Relaxed crystal structures

KNaCdO2 (C2/c), relaxed in r2SCAN:
{"group": "C2/c", "cell": {"a": 7.62, "b": 9.842, "c": 5.894, "beta": 129.09}, "sites": [["K", "4e", 0, 0.0992, 0.25], ["Na", "4e", 0, 0.4661, 0.25], ["Cd", "4e", 0, 0.7543, 0.25], ["O", "8f", 0.2163, 0.3764, 0.149]]}

CsNaO (P4/nmm), relaxed in r2SCAN:
{"group": "P4/nmm", "origin": 2, "cell": {"a": 3.921, "c": 8.337}, "sites": [["Na", "2a", 0.75, 0.25, 0], ["Cs", "2c", 0.25, 0.25, 0.6831], ["O", "2c", 0.25, 0.25, 0.1566]]}

CsRbNa2O2 (P4mm), relaxed in r2SCAN:
{"group": "P4mm", "cell": {"a": 3.987, "c": 7.274}, "sites": [["Na", "2c", 0.5, 0, 0], ["O", "1a", 0, 0, 0.1809], ["Rb", "1b", 0.5, 0.5, 0.3241], ["Cs", "1a", 0, 0, 0.6478], ["O", "1b", 0.5, 0.5, 0.8273]]}

CsRbNa4O3 (I4mm), relaxed in r2SCAN:
{"group": "I4mm", "cell": {"a": 3.915, "c": 20.673}, "sites": [["O", "2a", 0, 0, 0], ["Na", "4b", 0, 0.5, 0.0649], ["Na", "4b", 0, 0.5, 0.934], ["O", "2a", 0, 0, 0.6302], ["O", "2a", 0, 0, 0.3696], ["Rb", "2a", 0, 0, 0.1831], ["Cs", "2a", 0, 0, 0.8057]]}

CsRbNa2O2 (P4/nmm), relaxed in r2SCAN:
{"group": "P4/nmm", "origin": 2, "cell": {"a": 3.979, "c": 14.623}, "sites": [["Cs", "2c", 0.25, 0.25, 0.1754], ["Rb", "2c", 0.25, 0.25, 0.6623], ["Na", "2a", 0.75, 0.25, 0], ["Na", "2b", 0.75, 0.25, 0.5], ["O", "2c", 0.25, 0.25, 0.4124], ["O", "2c", 0.25, 0.25, 0.9114]]}
